Relaxed structures from a DFT study of one He atom in amorphous ZrO2

They can include metastable forms, forms that only their symmetry keeps from distorting, and reference structures, such as a clean host or a free molecule. Many lattices were held, and may come from another functional. Learned potentials proposed many of the starting structures, and made any amorphous part.

A cell of the film with one added He (1 He, 72 O and 36 Zr atoms), relaxed in r2SCAN+rVV10:
109
Lattice="10.8604 0.1515 -0.11 0.1508 10.7587 0.045 -0.1126 0.0447 11.4632" pbc="T T T"
O 10.161 8.771 0.193
He 2.587 0.824 0.25
Zr 8.163 9.237 0.274
O 0.264 0.547 0.42
O 2.037 2.951 0.392
O 10.08 3.019 0.422
Zr 10.338 5.043 0.462
Zr 6.931 5.749 0.518
Zr 3.553 7.522 0.755
O 6.128 3.815 1.179
O 6.719 10.377 1.167
O 7.735 7.569 1.275
Zr 4.737 10.58 1.391
O 1.775 8.971 1.558
Zr 0.938 1.923 1.756
O 8.584 4.905 1.788
O 10.57 6.715 1.847
O 9.087 10.291 1.863
O 2.838 6.252 2.114
O 2.767 0.633 2.304
Zr 10.639 8.892 2.312
O 0.393 4.02 2.421
O 4.355 8.681 2.434
O 6.196 6.105 2.659
Zr 7.465 0.421 2.939
O 5.401 1.093 2.879
O 10.226 1.767 2.986
O 7.646 2.476 3.03
Zr 8.521 6.552 3.1
Zr 6.101 3.954 3.229
Zr 1.289 5.77 3.216
Zr 9.406 3.561 3.422
O 4.213 3.57 3.595
O 9.25 8.354 3.636
Zr 2.53 9.152 3.58
Zr 3.661 1.669 3.839
O 1.101 7.697 3.849
O 6.701 9.458 3.826
O 0.763 10.196 3.8
Zr 5.484 7.701 4.067
O 1.719 2.348 4.198
O 7.832 4.79 4.189
O 10.171 5.628 4.277
O 3.743 10.416 4.665
O 8.811 10.861 4.715
O 7.418 7.131 4.788
Zr 10.568 0.9 4.923
O 3.547 7.806 4.877
O 1.902 5.226 5.13
O 9.685 2.802 5.305
O 5.223 6.004 5.285
Zr 8.09 9.015 5.361
O 6.254 3.489 5.509
O 3.758 1.892 5.954
Zr 2.109 3.299 6.013
Zr 7.06 5.379 6.013
O 5.866 8.769 6.143
Zr 10.75 6.17 6.188
O 9.794 7.974 6.175
Zr 3.454 6.357 6.368
Zr 4.701 10.45 6.435
O 0.823 1.743 6.631
O 6.104 0.956 6.659
O 10.865 10.334 6.741
O 3.694 4.327 6.897
O 9.029 4.958 6.865
Zr 5.257 2.88 7.081
O 1.603 6.856 7.171
O 0.743 4.291 7.283
O 8.045 9.64 7.348
Zr 9.966 3.162 7.407
O 7.569 6.913 7.41
O 3.097 10.38 7.623
O 8.807 1.567 7.928
O 6.262 4.649 7.883
O 4.593 7.049 7.992
Zr 9.942 8.942 7.993
Zr 1.116 0.374 8.18
Zr 6.382 8.219 8.3
Zr 7.25 0.527 8.528
O 10.084 6.824 8.507
O 5.465 10.063 8.541
O 2.952 1.986 8.725
O 5.727 1.91 8.942
Zr 8.249 5.549 8.983
O 0.9 8.67 9.002
O 0.431 2.217 9.177
O 9.148 3.767 9.239
O 2.853 5.399 9.231
Zr 1.238 6.613 9.258
Zr 4.924 5.496 9.444
O 10.332 10.66 9.474
Zr 3.911 0.332 9.569
O 7.702 9.395 9.737
O 6.604 6.866 9.8
Zr 2.212 3.497 9.994
O 2.161 10.691 10.016
Zr 9.726 1.827 10.316
O 4.307 3.707 10.256
O 6.767 4.499 10.32
O 7.705 1.385 10.521
O 0.637 5.007 10.454
Zr 6.01 2.702 10.936
O 8.76 6.012 10.916
O 1.926 7.557 10.936
Zr 0.881 9.489 11.007
O 4.607 1.244 11.302
O 4.135 9.432 11.267
O 4.805 6.313 11.418

A cell of the film with one added He (1 He, 72 O and 36 Zr atoms), relaxed in r2SCAN+rVV10:
109
Lattice="10.8604 0.1515 -0.11 0.1508 10.7587 0.045 -0.1126 0.0447 11.4632" pbc="T T T"
O 4.906 6.289 -0.024
O 10.154 8.83 0.223
O 2.053 2.9 0.323
Zr 8.143 9.282 0.318
O 0.198 0.574 0.442
O 10.08 3.073 0.415
Zr 10.334 5.095 0.481
Zr 6.921 5.779 0.546
Zr 3.554 7.553 0.793
O 6.105 3.841 1.215
O 6.709 10.466 1.182
O 7.724 7.601 1.301
Zr 4.702 10.622 1.406
O 1.77 9 1.612
Zr 0.941 1.943 1.705
O 8.586 4.932 1.805
O 10.575 6.747 1.875
O 9.069 10.314 1.914
O 2.761 0.788 2.155
O 2.856 6.328 2.215
Zr 10.626 8.93 2.345
O 0.422 4.044 2.416
O 4.348 8.716 2.484
O 6.197 6.128 2.678
Zr 7.444 0.453 2.977
O 5.372 1.087 2.951
O 10.234 1.795 2.993
O 7.629 2.507 3.052
Zr 8.522 6.572 3.128
Zr 6.085 3.986 3.271
Zr 1.284 5.775 3.255
Zr 9.406 3.576 3.43
O 4.185 3.589 3.618
Zr 2.513 9.092 3.633
O 9.241 8.372 3.663
Zr 3.612 1.699 3.824
O 6.706 9.476 3.848
O 0.774 10.206 3.81
O 1.065 7.69 3.93
Zr 5.487 7.722 4.093
O 7.831 4.814 4.211
O 1.676 2.324 4.282
O 10.175 5.633 4.295
O 3.658 10.452 4.671
O 8.827 10.884 4.744
O 7.415 7.156 4.816
Zr 10.602 0.942 4.92
O 3.559 7.821 4.938
O 1.897 5.217 5.172
O 9.675 2.825 5.316
O 5.222 5.997 5.277
Zr 8.09 9.047 5.387
O 6.256 3.503 5.523
O 3.779 1.903 5.954
Zr 7.061 5.401 6.037
Zr 2.11 3.291 6.08
Zr 10.767 6.195 6.208
O 9.8 7.997 6.18
O 5.868 8.816 6.159
Zr 3.459 6.345 6.397
Zr 4.664 10.484 6.444
O 6.098 0.96 6.69
O 0.79 1.771 6.68
O 10.911 10.36 6.757
O 3.708 4.328 6.935
O 9.039 4.994 6.876
Zr 5.269 2.889 7.095
O 1.614 6.899 7.199
O 0.744 4.315 7.331
Zr 9.948 3.188 7.416
O 7.569 6.931 7.429
O 8.064 9.64 7.408
O 3.074 10.434 7.666
O 6.29 4.642 7.907
O 8.776 1.604 7.968
O 4.659 7.015 7.955
Zr 9.999 8.99 7.973
Zr 1.116 0.431 8.249
Zr 6.391 8.253 8.318
O 10.104 6.87 8.521
Zr 7.224 0.541 8.565
O 5.419 10.073 8.551
O 2.915 2.037 8.662
O 5.668 1.892 8.983
Zr 8.251 5.583 9.002
O 0.931 8.74 9.06
O 0.409 2.265 9.198
O 2.862 5.464 9.245
He 3.33 8.506 9.164
O 9.139 3.805 9.251
Zr 1.24 6.66 9.299
Zr 4.936 5.515 9.455
O 10.335 10.705 9.487
Zr 3.906 0.421 9.587
O 6.6 6.889 9.818
O 7.614 9.464 9.805
Zr 2.193 3.532 9.963
O 2.016 0.095 10.123
O 4.297 3.727 10.237
Zr 9.693 1.872 10.323
O 6.76 4.519 10.354
O 7.676 1.445 10.541
O 0.645 5.043 10.478
O 8.754 6.054 10.934
Zr 5.98 2.733 10.975
O 1.893 7.574 11.011
Zr 0.889 9.544 11.054
O 4.533 1.298 11.341
O 4.139 9.435 11.321

A cell of the film with one added He (1 He, 72 O and 36 Zr atoms), relaxed in r2SCAN+rVV10:
109
Lattice="10.9329 -0.1221 0.1613 -0.1143 11.279 0.0718 0.1602 0.0705 10.8612" pbc="T T T"
Zr 5.741 1.073 0.101
Zr 4.08 4.737 0.112
O 1.718 11.152 0.173
O 5.137 10.107 0.259
O 4.36 2.706 0.372
Zr 10.269 4.598 0.394
O 6.12 7.647 0.418
O 10.12 1.38 0.686
O 3.631 6.699 0.713
O 2.836 8.964 0.73
Zr 9.522 7.801 0.936
O 1.598 2.416 1.089
O 0.938 5.548 1.134
Zr 8.84 11.008 1.112
He 7.974 3.137 1.161
O 5.858 5.114 1.227
O 8.604 5.702 1.153
O 0.488 8.325 1.212
O 7.252 0.674 1.582
Zr 4.593 8.378 1.711
O 4.738 0.778 1.912
O 8.408 9.135 1.958
Zr 1.478 9.954 1.992
O 3.427 4.464 2.07
Zr 3.385 2.268 2.224
O 10.137 3.684 2.324
Zr 0.235 1.953 2.583
O 10.405 11.074 2.65
O 2.085 0.556 2.903
O 6.01 9.332 2.883
Zr 1.592 5.058 2.997
O 9.489 7.08 3.092
Zr 6.14 0.054 3.248
O 3.128 9.301 3.204
Zr 5.257 5.064 3.299
O 4.555 7.033 3.257
O 6.983 3.877 3.386
Zr 8.653 5.037 3.372
O 1.573 7.068 3.387
O 1.781 3.083 3.602
O 7.095 6.429 3.7
O 4.495 3.004 3.823
Zr 7.686 8.399 3.827
O 0.711 9.488 3.938
O 8.095 10.705 4.185
O 4.525 0.1 4.445
O 10.815 5.224 4.409
O 3.029 5.322 4.537
O 6.806 1.284 4.726
Zr 10.794 7.366 4.742
Zr 3.126 7.504 4.68
Zr 10.09 10.596 4.747
Zr 2.612 10.857 4.732
O 10.787 1.358 4.804
O 9.321 8.7 5.13
O 8.697 3.927 5.166
O 5.462 4.785 5.383
Zr 6.747 3.137 5.459
Zr 3.315 3.48 5.471
O 6.601 9.137 5.458
O 2.596 1.376 5.909
O 1.368 7.55 6.011
O 3.279 9.252 5.981
O 0.83 10.696 6.16
O 1.266 3.57 6.269
Zr 10.347 4.446 6.25
O 4.451 7.045 6.258
Zr 7.319 11.154 6.251
O 9.556 6.375 6.436
O 4.89 2.564 6.546
Zr 0.523 1.469 6.712
O 9.338 11.172 6.725
Zr 5.35 8.736 6.926
O 5.354 10.933 6.997
O 7.443 1.712 7.128
O 7.087 4.303 7.304
O 3.506 4.631 7.315
Zr 5.41 5.535 7.365
Zr 1.563 9.11 7.351
Zr 4.108 0.983 7.46
O 9.959 2.789 7.473
O 0.246 5.476 7.84
O 6.371 7.233 8.022
O 7.518 9.701 7.95
O 10.481 8.627 8.124
O 2.605 10.759 8.117
Zr 1.777 4.26 8.322
O 2.092 2.189 8.436
Zr 8.109 3.044 8.458
Zr 9.699 6.713 8.462
Zr 9.365 10.248 8.749
O 10.834 0.516 8.779
O 4.808 9.1 8.885
O 2.153 8.43 9.178
O 4.565 0.737 9.426
O 8.75 4.965 9.467
O 5.617 5.124 9.487
O 0.38 3.573 9.82
O 2.611 5.376 9.797
Zr 6.609 9.123 9.812
O 8.402 7.691 9.928
Zr 3.414 10.202 9.929
O 7.18 2.374 10.027
Zr 1.007 1.565 10.171
O 7.796 10.818 10.194
O 10.798 6.605 10.313
Zr 7.152 5.952 10.612
O 10.017 9.756 10.716
Zr 1.965 7.231 10.828

A cell of the film with one added He (1 He, 72 O and 36 Zr atoms), relaxed in r2SCAN+rVV10:
109
Lattice="10.9329 -0.1221 0.1613 -0.1143 11.279 0.0718 0.1602 0.0705 10.8612" pbc="T T T"
Zr 5.772 1.102 0.11
Zr 4.079 4.732 0.111
O 1.72 11.158 0.185
O 5.141 10.108 0.275
O 4.354 2.706 0.368
Zr 10.257 4.585 0.378
O 6.121 7.646 0.423
O 10.129 1.364 0.672
O 3.625 6.698 0.717
O 2.836 8.966 0.739
Zr 9.516 7.794 0.931
O 1.59 2.423 1.085
O 0.914 5.538 1.142
O 8.598 5.698 1.119
Zr 8.842 11.008 1.103
O 5.856 5.115 1.205
O 0.483 8.325 1.208
O 7.267 0.681 1.593
Zr 4.595 8.378 1.715
O 4.755 0.794 1.908
O 8.408 9.134 1.951
Zr 1.475 9.949 1.998
O 3.435 4.462 2.072
Zr 3.381 2.265 2.22
O 10.048 3.642 2.274
Zr 0.223 1.952 2.571
O 10.398 11.076 2.651
O 2.084 0.557 2.903
O 6.006 9.338 2.891
Zr 1.621 5.073 2.997
O 9.484 7.067 3.083
Zr 6.15 0.063 3.25
O 3.129 9.304 3.214
Zr 8.645 5.011 3.329
Zr 5.27 5.068 3.285
O 4.547 7.033 3.26
O 6.978 3.855 3.371
O 1.581 7.078 3.39
O 1.763 3.091 3.588
O 7.078 6.422 3.593
O 4.485 2.999 3.822
Zr 7.68 8.393 3.808
O 0.705 9.488 3.935
O 8.085 10.696 4.189
O 4.528 0.109 4.434
O 10.817 5.204 4.377
O 3.028 5.327 4.551
O 6.815 1.287 4.74
Zr 10.794 7.356 4.733
Zr 3.133 7.51 4.693
Zr 10.086 10.591 4.745
Zr 2.619 10.861 4.73
O 10.777 1.359 4.8
O 9.316 8.69 5.112
O 8.682 3.964 5.167
O 5.467 4.785 5.376
Zr 6.747 3.141 5.467
Zr 3.322 3.479 5.469
O 6.607 9.111 5.471
O 2.601 1.377 5.908
He 7.3 6.548 5.992
O 1.376 7.564 6.009
O 3.291 9.26 5.993
Zr 10.36 4.445 6.236
O 0.834 10.7 6.155
O 1.272 3.563 6.268
O 4.479 7.051 6.259
Zr 7.314 11.147 6.254
O 9.622 6.386 6.429
O 4.891 2.567 6.549
Zr 0.522 1.47 6.7
O 9.333 11.166 6.72
Zr 5.347 8.748 6.945
O 5.346 10.937 6.985
O 7.432 1.698 7.167
O 7.078 4.295 7.318
O 3.514 4.638 7.316
Zr 5.402 5.533 7.381
Zr 1.568 9.121 7.357
Zr 4.108 0.99 7.473
O 9.952 2.793 7.457
O 0.262 5.465 7.837
O 7.51 9.695 7.95
O 6.314 7.244 8.141
O 10.488 8.64 8.122
O 2.603 10.774 8.135
Zr 1.784 4.255 8.325
O 2.111 2.189 8.44
Zr 8.117 3.043 8.472
Zr 9.732 6.717 8.467
Zr 9.359 10.25 8.748
O 10.833 0.52 8.768
O 4.801 9.142 8.89
O 2.157 8.433 9.184
O 4.599 0.747 9.431
O 8.76 4.983 9.436
O 5.609 5.08 9.481
O 0.371 3.561 9.804
O 2.604 5.376 9.801
Zr 6.6 9.119 9.816
O 8.412 7.696 9.923
Zr 3.422 10.219 9.948
O 7.253 2.436 10.118
Zr 1.011 1.56 10.163
O 7.789 10.834 10.188
O 10.809 6.606 10.304
Zr 7.141 5.957 10.578
O 10.015 9.756 10.708
Zr 1.962 7.231 10.83

A cell of the film with one added He (1 He, 72 O and 36 Zr atoms), relaxed in r2SCAN+rVV10:
109
Lattice="10.9329 -0.1221 0.1613 -0.1143 11.279 0.0718 0.1602 0.0705 10.8612" pbc="T T T"
Zr 5.771 1.103 0.114
Zr 4.074 4.727 0.105
O 1.733 11.159 0.178
O 5.143 10.11 0.272
O 4.355 2.703 0.369
Zr 10.249 4.586 0.381
O 6.109 7.645 0.406
O 10.128 1.359 0.675
O 3.618 6.697 0.691
O 2.835 8.965 0.739
Zr 9.515 7.791 0.932
O 1.588 2.424 1.086
O 8.591 5.697 1.14
Zr 8.842 11.005 1.115
O 5.849 5.118 1.22
O 0.89 5.554 1.159
O 0.48 8.332 1.213
O 7.264 0.677 1.596
Zr 4.594 8.373 1.706
O 4.757 0.793 1.914
O 8.399 9.127 1.948
Zr 1.481 9.957 1.997
O 3.426 4.463 2.065
Zr 3.38 2.264 2.223
O 10.049 3.641 2.282
Zr 0.22 1.957 2.573
O 10.411 11.071 2.646
O 2.091 0.557 2.903
O 6.007 9.326 2.887
Zr 1.613 5.069 3.001
O 9.48 7.073 3.087
O 4.542 7.025 3.24
O 3.132 9.303 3.215
Zr 6.148 0.049 3.253
Zr 8.641 5.017 3.349
Zr 5.255 5.063 3.293
O 6.973 3.862 3.371
O 1.575 7.075 3.389
O 1.761 3.09 3.59
O 7.083 6.423 3.685
O 4.478 3.003 3.825
Zr 7.689 8.389 3.818
O 0.713 9.488 3.938
O 8.104 10.708 4.174
O 4.529 0.106 4.441
O 10.811 5.208 4.386
O 3.035 5.326 4.542
O 6.812 1.281 4.74
Zr 10.792 7.358 4.736
Zr 3.132 7.516 4.683
Zr 10.092 10.594 4.742
Zr 2.619 10.86 4.734
O 10.785 1.357 4.798
O 9.323 8.697 5.121
O 8.692 3.923 5.155
O 5.47 4.774 5.377
Zr 6.752 3.134 5.465
Zr 3.314 3.481 5.479
O 6.618 9.155 5.454
O 2.602 1.379 5.91
O 1.372 7.559 6.012
O 3.286 9.255 5.994
Zr 10.344 4.443 6.239
O 4.505 7.055 6.203
O 0.837 10.699 6.16
O 1.263 3.566 6.264
Zr 7.327 11.155 6.253
O 9.562 6.374 6.421
O 4.889 2.574 6.556
Zr 0.523 1.471 6.703
O 9.342 11.175 6.721
Zr 5.375 8.74 6.92
O 5.359 10.934 6.987
O 7.43 1.701 7.17
O 7.095 4.296 7.307
O 3.499 4.653 7.316
Zr 5.423 5.533 7.347
Zr 1.563 9.123 7.356
Zr 4.122 0.983 7.467
O 9.952 2.79 7.464
O 0.242 5.475 7.832
O 6.391 7.224 8.003
O 7.519 9.704 7.955
O 10.478 8.633 8.117
O 2.616 10.768 8.128
Zr 1.768 4.256 8.325
O 2.099 2.193 8.438
Zr 8.118 3.043 8.478
Zr 9.696 6.717 8.453
He 3.915 6.877 8.655
O 10.842 0.514 8.77
Zr 9.368 10.253 8.75
O 4.825 9.12 8.881
O 2.133 8.449 9.198
O 4.604 0.742 9.428
O 8.752 4.98 9.451
O 5.611 5.112 9.478
O 0.343 3.555 9.802
O 2.56 5.328 9.842
Zr 6.613 9.141 9.823
O 8.397 7.693 9.927
Zr 3.425 10.209 9.939
O 7.245 2.444 10.121
Zr 1.01 1.563 10.167
O 7.794 10.849 10.192
O 10.792 6.607 10.304
Zr 7.142 5.949 10.599
O 10.009 9.752 10.71
Zr 1.941 7.232 10.843

A cell of the film with one added He (1 He, 72 O and 36 Zr atoms), relaxed in r2SCAN+rVV10:
109
Lattice="10.9329 -0.1221 0.1613 -0.1143 11.279 0.0718 0.1602 0.0705 10.8612" pbc="T T T"
Zr 5.773 1.096 0.148
Zr 4.083 4.734 0.142
O 1.737 11.154 0.211
O 5.149 10.103 0.304
O 4.36 2.705 0.403
Zr 10.275 4.594 0.423
O 6.125 7.64 0.452
O 10.135 1.369 0.727
O 3.635 6.696 0.749
O 2.844 8.962 0.763
Zr 9.527 7.793 0.973
O 1.601 2.417 1.127
Zr 8.85 11.001 1.143
O 0.947 5.549 1.165
O 8.603 5.69 1.181
O 0.493 8.325 1.247
O 5.858 5.113 1.258
O 7.256 0.647 1.627
Zr 4.599 8.372 1.746
O 4.756 0.787 1.947
O 8.412 9.129 1.991
Zr 1.486 9.949 2.026
O 3.432 4.459 2.103
Zr 3.391 2.265 2.26
O 10.129 3.691 2.328
Zr 0.241 1.942 2.615
O 10.411 11.064 2.69
O 2.089 0.557 2.935
O 6.013 9.322 2.927
Zr 1.601 5.055 3.027
O 9.496 7.071 3.12
O 3.135 9.298 3.237
Zr 6.14 0.04 3.293
He 8.76 1.852 3.276
Zr 5.264 5.058 3.329
O 4.557 7.026 3.294
O 6.989 3.863 3.405
Zr 8.655 5.024 3.391
O 1.577 7.064 3.424
O 1.779 3.081 3.635
O 7.1 6.421 3.724
O 4.497 3.002 3.861
Zr 7.692 8.39 3.863
O 0.726 9.487 3.978
O 8.099 10.693 4.23
O 10.817 5.21 4.439
O 4.52 0.1 4.475
O 3.031 5.315 4.574
Zr 3.13 7.499 4.718
O 6.807 1.273 4.782
O 10.808 1.342 4.849
Zr 10.799 7.351 4.776
Zr 10.097 10.585 4.786
Zr 2.607 10.853 4.768
O 8.703 3.902 5.188
O 9.331 8.689 5.163
O 5.48 4.784 5.413
Zr 6.749 3.13 5.502
Zr 3.312 3.473 5.507
O 6.61 9.123 5.5
O 2.601 1.37 5.947
O 1.371 7.544 6.048
O 3.283 9.248 6.015
O 0.837 10.688 6.204
O 1.263 3.56 6.307
Zr 10.344 4.435 6.283
O 4.449 7.037 6.298
Zr 7.323 11.141 6.298
O 9.559 6.364 6.465
O 4.893 2.563 6.579
Zr 0.527 1.462 6.747
O 9.344 11.169 6.764
Zr 5.355 8.724 6.965
O 5.354 10.917 7.027
O 7.427 1.686 7.216
O 7.097 4.285 7.343
O 3.508 4.625 7.344
Zr 5.416 5.524 7.396
Zr 1.572 9.105 7.388
Zr 4.121 0.979 7.498
O 9.953 2.782 7.512
O 0.248 5.469 7.873
O 6.379 7.217 8.048
O 7.525 9.693 7.991
O 10.489 8.625 8.158
O 2.622 10.759 8.158
Zr 1.781 4.257 8.357
O 2.111 2.187 8.479
Zr 8.118 3.034 8.516
Zr 9.704 6.71 8.495
O 10.844 0.512 8.818
Zr 9.374 10.244 8.783
O 4.822 9.09 8.928
O 2.164 8.431 9.214
O 4.61 0.736 9.459
O 8.759 4.973 9.488
O 5.62 5.114 9.518
O 2.615 5.378 9.827
O 0.384 3.564 9.852
Zr 6.618 9.127 9.857
O 8.406 7.688 9.964
Zr 3.435 10.206 9.968
Zr 1.019 1.562 10.205
O 7.252 2.437 10.166
O 7.804 10.836 10.223
O 10.803 6.608 10.345
Zr 7.157 5.943 10.643
O 10.021 9.749 10.749
Zr 1.972 7.231 10.862

A cell of the film with one added He (1 He, 72 O and 36 Zr atoms), relaxed in r2SCAN+rVV10:
109
Lattice="10.9329 -0.1221 0.1613 -0.1143 11.279 0.0718 0.1602 0.0705 10.8612" pbc="T T T"
Zr 5.762 1.12 0.092
O 1.766 11.147 0.171
O 4.321 2.703 0.345
O 5.157 10.105 0.257
Zr 10.266 4.582 0.357
O 6.117 7.641 0.388
O 10.2 1.314 0.702
O 3.622 6.685 0.698
O 2.847 8.95 0.709
Zr 9.525 7.776 0.915
O 1.61 2.431 1.072
O 0.918 5.536 1.117
O 8.598 5.683 1.113
Zr 8.856 10.981 1.117
O 5.85 5.109 1.19
O 0.491 8.318 1.188
O 7.282 0.687 1.563
Zr 4.603 8.368 1.687
O 4.77 0.805 1.894
O 8.397 9.11 1.929
Zr 1.489 9.934 1.98
O 3.434 4.459 2.051
Zr 3.387 2.265 2.212
O 10.069 3.637 2.254
Zr 0.233 1.927 2.546
O 10.415 11.032 2.649
O 2.087 0.552 2.878
O 6.011 9.327 2.871
Zr 1.605 5.054 2.975
O 9.488 7.061 3.062
Zr 6.159 0.052 3.226
O 4.55 7.03 3.238
O 3.136 9.297 3.183
O 6.969 3.859 3.339
Zr 8.645 5.006 3.322
Zr 5.25 5.063 3.264
O 1.567 7.063 3.363
O 1.772 3.08 3.58
O 7.091 6.416 3.656
O 4.492 3.001 3.814
Zr 7.684 8.381 3.807
O 0.726 9.472 3.93
O 8.102 10.697 4.162
O 4.532 0.102 4.405
O 10.81 5.193 4.369
O 3.017 5.322 4.519
O 6.814 1.276 4.72
Zr 10.791 7.343 4.717
Zr 3.118 7.511 4.657
Zr 10.099 10.577 4.731
Zr 2.62 10.863 4.715
O 10.783 1.344 4.774
O 8.682 3.913 5.125
O 9.322 8.685 5.103
O 5.453 4.794 5.342
Zr 6.728 3.14 5.418
O 6.615 9.136 5.447
Zr 3.301 3.48 5.455
O 2.599 1.371 5.898
O 1.366 7.549 5.992
O 3.278 9.257 5.956
O 0.836 10.692 6.139
Zr 10.331 4.425 6.223
O 4.438 7.055 6.233
Zr 7.322 11.15 6.241
O 1.25 3.546 6.259
O 9.559 6.362 6.401
O 4.885 2.578 6.527
Zr 0.505 1.462 6.682
O 9.345 11.187 6.715
Zr 5.355 8.737 6.906
O 5.353 10.929 6.971
O 7.402 1.7 7.153
O 7.078 4.326 7.244
O 3.486 4.646 7.279
Zr 5.398 5.546 7.322
Zr 1.572 9.112 7.331
O 9.92 2.78 7.44
Zr 4.117 0.993 7.455
O 0.232 5.459 7.815
O 7.536 9.709 7.945
O 6.39 7.224 7.952
O 10.488 8.622 8.1
O 2.639 10.752 8.104
Zr 1.773 4.257 8.304
O 2.163 2.203 8.447
Zr 8.045 3.08 8.433
Zr 9.696 6.709 8.43
O 10.932 0.464 8.744
Zr 9.394 10.245 8.734
O 4.842 9.088 8.877
O 2.167 8.425 9.157
O 4.614 0.727 9.41
O 8.744 4.978 9.418
O 5.596 5.145 9.446
He 9.245 1.734 9.63
O 0.365 3.538 9.791
O 2.595 5.372 9.78
Zr 6.633 9.148 9.81
O 8.399 7.688 9.905
Zr 3.447 10.192 9.914
O 7.1 2.551 10.072
Zr 1.079 1.553 10.157
O 7.821 10.865 10.173
O 10.796 6.6 10.283
Zr 7.144 5.945 10.577
O 10.016 9.739 10.699
Zr 1.964 7.225 10.806
Zr 4.236 4.8 10.941

A cell of the film with one added He (1 He, 72 O and 36 Zr atoms), relaxed in r2SCAN+rVV10:
109
Lattice="11.0391 -0.1077 0.1213 -0.1052 10.7822 0.0279 0.1221 0.0259 10.953" pbc="T T T"
Zr 2.398 5.251 0.232
O 8.143 1.587 0.537
Zr 7.892 3.707 0.471
O 10.983 1.531 0.616
O 2.511 3.335 0.597
He 10.268 9.942 0.552
O 5.78 2.847 0.743
O 6.057 0.024 0.965
O 8.848 8.086 1.034
O 0.72 5.45 1.339
Zr 5.476 6.185 1.309
Zr 10.677 7.257 1.547
O 1.914 10.085 1.515
Zr 1.667 1.452 1.621
Zr 7.289 9.234 1.607
O 3.839 1.214 1.714
O 9.531 3.522 1.652
O 3.441 6.201 1.735
Zr 4.044 9.825 1.661
O 7.212 5.184 1.763
O 5.457 8.253 1.841
Zr 9.49 1.463 2.2
Zr 5.874 1.57 2.374
O 1.347 7.702 2.423
O 9.582 6.069 2.729
O 8.349 10.524 2.695
O 0.11 0.606 2.89
O 1.517 3.029 2.985
Zr 10.789 4.366 3.042
O 7.61 2.269 3.078
O 10.364 8.738 3.16
O 3.42 8.739 3.336
O 7.537 8.135 3.396
O 5.403 10.365 3.377
O 5.666 6.316 3.462
Zr 2.586 6.543 3.571
Zr 1.221 9.456 3.599
Zr 7.875 6.142 3.906
O 10.129 2.617 3.977
O 4.861 1.911 4.148
O 3.61 4.672 4.059
O 0.884 5.557 4.197
Zr 5.401 8.262 4.201
O 2.184 0.723 4.265
Zr 2.997 2.784 4.474
Zr 9 9.476 4.521
O 6.835 4.439 4.713
Zr 8.256 3.005 4.912
O 9.378 4.858 4.851
O 1.553 7.882 5.025
O 9.057 0.794 5.113
Zr 0.258 1.38 5.064
O 3.92 6.948 5.124
O 6.863 9.59 5.295
O 0.013 10.026 5.308
Zr 5.415 0.273 5.375
O 9.164 7.473 5.379
Zr 5.101 5.238 5.51
O 6.467 6.981 5.69
Zr 10.839 6.3 5.832
O 1.535 2.879 5.877
O 6.741 1.741 6.038
O 4.44 9.235 6.092
O 4.08 3.499 6.281
O 1.665 5.758 6.644
O 8.966 2.96 6.814
Zr 2.795 7.59 6.761
O 8.86 9.601 6.833
O 4.373 0.836 7.043
Zr 7.182 8.333 7.044
Zr 8.44 0.899 7.162
O 10.697 0.949 7.181
O 0.656 7.907 7.306
O 6.301 4.495 7.432
O 4.066 5.964 7.487
Zr 2.407 4.118 7.571
O 10.124 5.511 7.646
Zr 5.45 2.502 7.704
Zr 10.718 9.633 7.662
O 6.666 10.36 7.899
Zr 8.448 4.344 8.239
O 7.685 6.674 8.23
O 5.519 8.066 8.294
O 2.756 9.075 8.301
Zr 4.628 9.927 8.405
O 7.268 2.229 8.606
O 1.165 3.004 8.615
O 3.998 3.338 8.898
Zr 5.661 5.998 8.91
Zr 0.158 6.698 8.991
O 9.806 8.299 8.959
O 9.14 0.536 9.068
O 0.547 10.606 9.166
O 1.844 5.569 9.293
O 5.22 0.969 9.466
Zr 10.855 1.739 9.501
O 9.469 3.362 9.702
O 7.223 4.738 9.864
Zr 7.265 0.595 10.04
Zr 8.364 7.505 10.124
Zr 1.97 9.71 10.272
O 7.578 9.458 10.436
O 2.541 0.996 10.511
O 4.548 5.398 10.549
O 9.841 6.138 10.534
O 6.433 7.083 10.646
O 0.976 7.942 10.596
O 3.993 9.468 10.559
Zr 4.108 2.288 10.66
